Relaxed surfaces of Bi3InSn2Se8 (C2/m)

Miller indices refer to the conventional cell with roughly a = 13.8 Å, b = 4.2 Å, c = 15.5 Å, beta = 114.9°. A slab's termination, or an adsorbate's site, needn't be the most stable one. Unless it was free, the lattice is the bulk crystal's, which may come from another functional.

A (001) slab (3 Bi, 1 In, 8 Se and 2 Sn atoms), relaxed in r2SCAN+rVV10 with the first 5 atoms held:
14
Lattice="4.123 0 0 2.0615 6.8179 0 0 0 26.7266" pbc="T T F"
Se 4.123 2.364 10.826
Bi 2.062 4.406 11.897
Se 4.123 6.168 12.633
Se 2.062 3.13 14.45
Sn 4.123 1.243 14.962
Se 2.062 1.703 7.266
Bi 4.123 3.306 8.199
Se 2.062 5.515 8.943
Bi 2.062 0.372 9.972
Se 4.123 6.06 16.349
In 2.062 4.242 17.057
Se 4.123 2.393 17.4
Sn 2.062 0.151 18.928
Se 2.062 5.198 19.508

A (100) slab (6 Bi, 2 In, 16 Se and 4 Sn atoms), relaxed in r2SCAN+rVV10:
28
Lattice="4.123 0 0 0 15.4285 0 0 0 27.7031" pbc="T T F"
Sn 0 13.882 7.623
Se 2.062 5.601 8.622
Bi 2.062 2.788 8.792
Se 2.062 15.149 8.95
Se 0 11.974 9.47
Se 0 2.597 10.581
Bi 0 5.756 10.599
Se 0 8.555 10.727
In 2.062 13.111 10.885
Se 0 14.441 12.325
Bi 2.062 8.504 12.705
Se 2.062 5.509 12.752
Se 2.062 11.383 12.958
Sn 2.062 1.215 13.294
Sn 0 12.702 14.409
Se 0 2.534 14.745
Bi 0 5.413 14.998
Se 0 8.408 14.951
Se 2.062 14.904 15.378
In 0 0.806 16.819
Se 2.062 5.362 16.976
Bi 2.062 8.161 17.104
Se 2.062 11.32 17.122
Se 2.062 1.943 18.233
Se 0 14.197 18.753
Bi 0 11.129 18.911
Se 0 8.316 19.081
Sn 2.062 0.035 20.08

A (20-1) slab (12 Bi, 4 In, 32 Se and 8 Sn atoms), relaxed in r2SCAN+rVV10:
56
Lattice="8.246 0 0 2.0615 14.0939 0 0 0 28.0866" pbc="T T F"
Bi 8.248 0.044 7.449
Sn 4.12 9.01 8.106
Sn 8.251 8.962 8.094
Se 8.247 2.604 8.387
Se 4.124 2.722 8.473
Se 4.117 6.446 8.863
Se 8.254 6.399 8.884
Se 4.086 13.156 8.881
Se 8.284 13.155 8.877
Se 2.05 9.443 9.869
Se 6.197 9.422 9.872
Bi 2.193 1.902 10.148
Bi 6.055 1.902 10.148
In 2.071 6.715 10.667
In 6.177 6.713 10.658
Bi 2.059 12.182 10.885
Bi 6.188 12.085 11.078
Se 2.046 4.251 11.741
Se 6.199 4.25 11.738
Se 4.124 0.74 12.19
Se 8.246 0.738 12.261
Se 4.127 7.306 12.537
Se 8.242 7.29 12.544
Se 4.13 11.243 12.676
Se 8.24 11.248 12.685
Sn 4.122 4.817 13.67
Sn 8.246 4.806 13.675
Bi 4.064 13.84 14.041
Bi 8.305 13.845 14.045
Sn 2.062 8.786 14.411
Sn 6.186 8.774 14.417
Se 2.067 2.344 15.402
Se 6.177 2.349 15.411
Se 2.065 6.301 15.543
Se 6.181 6.286 15.549
Se 2.062 12.854 15.825
Se 6.184 12.851 15.896
Se 4.108 9.341 16.349
Se 8.262 9.341 16.346
Bi 4.12 1.506 17.009
Bi 8.248 1.41 17.202
In 4.13 6.879 17.428
In 8.237 6.876 17.419
Bi 4.253 11.689 17.939
Bi 8.114 11.689 17.938
Se 8.257 4.149 18.217
Se 4.111 4.17 18.215
Se 2.024 0.436 19.21
Se 6.221 0.436 19.205
Se 6.19 7.145 19.223
Se 2.054 7.192 19.202
Se 6.184 10.869 19.614
Se 2.06 10.988 19.7
Sn 2.057 4.629 19.993
Sn 6.188 4.582 19.98
Bi 2.06 13.548 20.637

A (201) slab (9 Bi, 3 In, 24 Se and 6 Sn atoms), relaxed in r2SCAN+rVV10 with the first 27 atoms held:
42
Lattice="4.123 0 0 2.0615 19.2461 0 0 0 32.4189" pbc="T T F"
In 2.062 1.993 11.684
Se 4.123 13.337 12.219
Se 4.123 3.607 12.69
Sn 2.062 6.105 13.147
Se 2.062 16.713 13.193
Bi 4.123 10.503 13.374
Se 2.062 0.868 14.178
Se 4.123 7.765 14.18
Bi 2.062 13.94 14.179
Bi 4.123 17.376 14.984
Sn 4.123 2.528 15.21
Se 2.062 11.166 15.164
Se 2.062 5.026 15.667
Se 4.123 14.542 16.138
In 4.123 6.64 16.673
Se 2.062 17.984 17.209
Se 2.062 8.254 17.68
Sn 4.123 10.751 18.137
Se 2.062 2.114 18.183
Bi 2.062 15.15 18.363
Se 4.123 5.514 19.167
Se 2.062 12.412 19.169
Bi 4.123 18.586 19.168
Bi 4.123 2.776 19.973
Sn 2.062 7.175 20.199
Se 4.123 15.812 20.153
Se 4.123 9.673 20.656
Se 2.062 8.689 6.999
Bi 2.062 6.038 8.155
Se 4.123 12.154 8.178
Sn 4.123 1.601 8.339
Bi 4.123 9.397 8.793
Se 2.062 3.244 9.186
Se 4.123 6.519 9.876
Bi 2.062 12.556 10.107
Se 4.123 0.431 10.703
Se 2.062 9.976 10.985
Se 4.123 0.103 21.008
In 2.062 11.324 21.753
Se 4.123 12.856 22.649
Se 2.062 9.785 23.982
Sn 4.123 11.345 24.887

A (101) slab (9 Bi, 3 In, 24 Se and 6 Sn atoms), relaxed in r2SCAN+rVV10 with the first 14 atoms held:
42
Lattice="4.123 0 0 0 24.408 0 0 0 25.918" pbc="T T F"
Se 2.062 21.283 11.164
Se 0 0.379 11.427
Se 2.062 3.909 11.696
Se 2.062 8.284 12.304
Sn 0 5.745 12.367
Bi 2.062 18.745 12.873
Bi 2.062 1.394 13.045
In 0 10.069 12.959
Bi 0 22.273 12.959
Se 2.062 11.855 13.614
Sn 0 14.393 13.551
Se 2.062 16.23 14.222
Se 0 19.76 14.491
Se 2.062 23.263 14.754
Se 0 15.7 7.304
Se 2.062 19.309 7.455
Se 0 22.959 7.835
Se 0 2.889 8.074
Sn 2.062 0.077 8.886
Bi 0 13.296 8.938
Bi 2.062 16.835 8.883
In 2.062 4.231 9.059
Bi 0 20.38 9.07
Se 0 6.259 9.679
Sn 2.062 8.751 9.665
Se 0 10.658 10.29
Se 2.062 14.156 10.524
Se 0 17.826 10.857
Se 0 2.313 15.061
Se 2.062 5.982 15.394
Se 0 9.481 15.628
Se 0 13.879 16.239
Sn 2.062 11.388 16.253
Bi 0 24.167 16.848
In 2.062 15.908 16.859
Bi 2.062 3.303 17.035
Bi 0 6.843 16.98
Sn 2.062 20.062 17.032
Se 0 17.25 17.844
Se 0 21.588 18.083
Se 2.062 0.829 18.463
Se 0 4.439 18.614

A (31-1) slab (12 Bi, 4 In, 32 Se and 8 Sn atoms), relaxed in r2SCAN+rVV10 with the first 28 atoms held:
56
Lattice="9.205 0 0 1.7698 14.1335 0 0 0 25.4266" pbc="T T F"
Se 8.369 4.103 10.273
Se 2.799 2.248 10.634
Sn 5.586 4.591 10.574
Bi 9.314 1.487 10.915
Se 2.692 6.089 10.858
Se 6.416 0.406 10.98
In 9.152 6.558 11.192
Bi 5.435 13.624 11.192
Se 2.684 12.709 11.404
Se 6.407 7.027 11.525
Bi 8.991 11.628 11.469
Se 6.301 10.867 11.749
Sn 3.514 8.525 11.81
Se 9.936 9.013 12.11
Se 5.599 3.848 13.316
Sn 2.816 4.336 13.617
Se 9.234 1.994 13.677
Se 9.127 5.834 13.902
Se 3.646 0.152 14.023
Bi 6.544 1.233 13.958
In 6.382 6.303 14.235
Bi 2.665 13.37 14.235
Se 9.118 12.455 14.447
Bi 6.22 11.374 14.512
Se 3.637 6.772 14.568
Se 3.531 10.613 14.793
Sn 9.948 8.27 14.853
Se 7.166 8.758 15.153
Se 2.02 4.468 7.073
Sn 8.552 4.819 7.582
Se 5.555 2.603 7.691
Se 5.351 6.394 7.821
Bi 2.947 1.941 7.906
Se 9.167 0.696 8.005
Bi 6.417 0.078 8.216
In 2.766 6.712 8.335
Se 9.253 7.279 8.487
Se 5.438 13.083 8.493
Bi 2.524 12.141 8.666
Se 9.117 11.208 8.797
Sn 6.207 8.589 8.988
Se 3.51 9.317 9.105
Se 2.82 3.544 16.322
Sn 9.327 4.272 16.438
Se 6.417 1.653 16.63
Bi 3.805 0.72 16.761
Se 6.281 5.582 16.939
Se 2.661 13.912 16.934
In 3.563 6.149 17.091
Bi 9.117 12.783 17.211
Se 6.368 12.165 17.422
Bi 3.382 10.92 17.521
Se 0.978 6.467 17.606
Se 9.979 10.258 17.735
Sn 6.983 8.042 17.844
Se 4.309 8.393 18.353
